Relaxed crystal structures

Cu2HgGeTeSe3 (Cm), relaxed in r2SCANh:
{"group": "Cm", "cell": {"a": 8.339, "b": 8.293, "c": 6.975, "beta": 125.96}, "sites": [["Cu", "4b", 0, 0.2358, 0], ["Hg", "2a", 0.4912, 0, 0.4859], ["Ge", "2a", 0.976, 0, 0.4792], ["Te", "2a", 0.359, 0, 0.7693], ["Se", "2a", 0.8878, 0, 0.7499], ["Se", "4b", 0.3553, 0.2715, 0.2174]]}

Ag2HgSiSeS3 (Cm), relaxed in r2SCANh:
{"group": "Cm", "cell": {"a": 8.008, "b": 7.874, "c": 7.057, "beta": 123.88}, "sites": [["Ag", "4b", 0, 0.2261, 0], ["Hg", "2a", 0.472, 0, 0.4951], ["Si", "2a", 0.9694, 0, 0.4791], ["Se", "2a", 0.3122, 0, 0.7331], ["S", "2a", 0.8609, 0, 0.6943], ["S", "4b", 0.3734, 0.2832, 0.2614]]}

Ag2HgSiSeS3 (Pc), relaxed in r2SCANh:
{"group": "Pn", "cell": {"a": 8.05, "b": 6.837, "c": 6.73, "beta": 89.22}, "sites": [["Hg", "2a", 0.26, 0.3036, 0.005], ["Ag", "2a", 0.7266, 0.3212, 0.0181], ["Ag", "2a", 0.009, 0.8377, -0.0168], ["Si", "2a", 0.5046, 0.8169, -0.0238], ["S", "2a", 0.2276, 0.3262, 0.3805], ["S", "2a", 0.7858, 0.3319, 0.3826], ["S", "2a", 0.0053, 0.8915, 0.3642], ["Se", "2a", 0.4932, 0.8108, 0.314]]}

Hg2BeTe3 (Cmc21), relaxed in r2SCANh:
{"group": "Cmc2_1", "cell": {"a": 13.151, "b": 7.618, "c": 7.215}, "sites": [["Hg", "8b", 0.1587, 0.1703, 0], ["Be", "4a", 0, 0.3452, 0.4929], ["Te", "4a", 0, 0.3683, 0.8376], ["Te", "8b", 0.1507, 0.1859, 0.3905]]}

Hg2BeTe3 (Cc), relaxed in r2SCANh:
{"group": "Cc", "cell": {"a": 7.591, "b": 13.306, "c": 7.565, "beta": 108.61}, "sites": [["Be", "4a", 0, 0.0767, 0], ["Hg", "4a", 0.0022, 0.4138, -0.0026], ["Hg", "4a", -0.0073, 0.7589, -0.0047], ["Te", "4a", 0.3399, 0.0849, 0.1046], ["Te", "4a", 0.3933, 0.4345, 0.1509], ["Te", "4a", 0.3821, 0.7293, 0.104]]}

Mg2HgSe3 (Cc), relaxed in r2SCANh:
{"group": "Cc", "cell": {"a": 7.355, "b": 12.739, "c": 7.377, "beta": 109.59}, "sites": [["Mg", "4a", 0, 0.0822, 0], ["Mg", "4a", 0.004, 0.2491, 0.5005], ["Hg", "4a", 0.0032, 0.4138, 0.0002], ["Se", "4a", 0.3708, 0.0875, 0.1167], ["Se", "4a", 0.3744, 0.2568, 0.6307], ["Se", "4a", 0.3888, 0.4162, 0.1305]]}

MgHgSnSiP4 (I-4), relaxed in r2SCANh:
{"group": "I-4", "cell": {"a": 5.753, "c": 11.058}, "sites": [["Mg", "2a", 0, 0, 0], ["Hg", "2c", 0, 0.5, 0.25], ["Sn", "2b", 0, 0, 0.5], ["Si", "2d", 0, 0.5, 0.75], ["P", "8g", 0.2254, 0.2738, 0.6322]]}
